Computed properties of Hf3Ni (Cmcm)

This crystal was derived from Hf3Co (Cmcm; itself a constructed crystal) by replacing Co by Ni.

Method
r2SCAN: meta-GGA DFT (our DFT code), gave the structure
HSE06: hybrid DFT (our DFT code), at the r2SCAN geometry
PBEsol: plane-wave DFT (our DFT code), relaxed for itself
PET-OMat-S: machine-learned potential, relaxed for itself

Computing times, on virtual CPUs of a shared AMD EPYC server
Method | k-points | One run
r2SCAN (our DFT code) | 12×12×4 | 97 s on 2 CPUs
r2SCAN (VASP) | 12×12×4 | not given
PBEsol (our DFT code) | 12×12×4 | 1.9 min on 1 CPU
r2SCAN+rVV10 (our DFT code) | 12×12×4 | 69 s on 2 CPUs
HSE06 (our DFT code) | 10×10×3 | 2 min on 12 CPUs
PET-OMat-S | n/a | under 1 s on 1 CPU
One run is the wall time to compute the 8-atom cell from scratch, at fixed geometry with those k-points, plus any analysis of its bands, orbitals and charges, which differs between methods.

The properties listed below are for a state with no moment on Ni. HSE06 tends to make a metal's bands too wide and its moments too large, so a GGA is often nearer to measurement. The density of states is a broadened average over interpolated bands, and can be 20% or more from the value at the Fermi level itself.

Structure
The crystal is orthorhombic (Cmcm). Its primitive cell in POSCAR format:
Hf3Ni
1.0
1.6001 -5.3897 0
1.6001 5.3897 0
0 0 8.8936
Ni Hf
2 6
Direct
0.2296 0.7704 0.25
0.7704 0.2296 0.75
0.9249 0.0751 0.25
0.0751 0.9249 0.75
0.6328 0.3672 0.0542
0.3672 0.6328 0.9458
0.3672 0.6328 0.5542
0.6328 0.3672 0.4458

Stability
At 0 K, PBEsol finds no imaginary vibration at the zone centre.

Properties
Property | r2SCAN | HSE06 | PBEsol | PET-OMat-S
Formation energy (eV/atom) | −0.234 | n/a | −0.247 | −0.254
Volume per atom (Å³) | 19.17 | n/a | 18.63 | 19.25
Bulk modulus (GPa) | n/a | n/a | n/a | 115
Density of states at E_F (states/eV per atom) | 1.07 | 0.75 | 1.14 | n/a
Highest phonon at Γ (cm⁻¹) | n/a | n/a | 202 | 199

It has no band gap in r2SCAN. It has none in HSE06 either.